Relaxed crystal structures

Si2O3I2 (P321), relaxed in PBE:
{"group": "P321", "cell": {"a": 5.116, "c": 9.435}, "sites": [["Si", "2d", "1/3", "2/3", 0.058], ["O", "3e", 0.4192, 0, 0], ["I", "2d", "1/3", "2/3", 0.3161]]}

BOI (P63/m), relaxed in PBE:
{"group": "P6_3/m", "cell": {"a": 9.018, "c": 8.375}, "sites": [["B", "6h", 0.4867, 0.6682, 0.25], ["O", "6h", 0.1791, 0.6651, 0.25], ["I", "6h", 0.7247, 0.6711, 0.25]]}

BOI (Pmn21), relaxed in PBE:
{"group": "Pmn2_1", "cell": {"a": 15.961, "b": 5.626, "c": 6.891}, "sites": [["B", "2a", 0, 0.6301, 0.152], ["B", "4b", 0.0749, 0.3777, 0.9356], ["O", "2a", 0, 0.293, 0.8624], ["O", "4b", 0.0751, 0.5479, 0.0803], ["I", "2a", 0, 0.8896, 0.3793], ["I", "4b", 0.1903, 0.2458, 0.8246]]}

Si2O3I2 (Cm), relaxed in PBE:
{"group": "Cm", "cell": {"a": 8.888, "b": 5.282, "c": 9.24, "beta": 90.5}, "sites": [["Si", "2a", 0.9784, 0, 0.0568], ["Si", "2a", 0.311, 0, 0.9421], ["O", "2a", 0.1608, 0, 0.0418], ["O", "4b", 0.9111, 0.2505, 0.9778], ["I", "2a", 0.9173, 0, 0.3131], ["I", "2a", 0.2454, 0, 0.6856]]}

SiOI2 (P21), relaxed in PBE:
{"group": "P2_1", "cell": {"a": 8.423, "b": 5.118, "c": 8.024, "beta": 95.56}, "sites": [["Si", "2a", 0.1048, 0.203, 0.9733], ["O", "2a", 0.9609, 0.0005, 0.006], ["I", "2a", 0.3337, 0.1342, 0.1799], ["I", "2a", 0.1795, 0.1514, 0.6886]]}
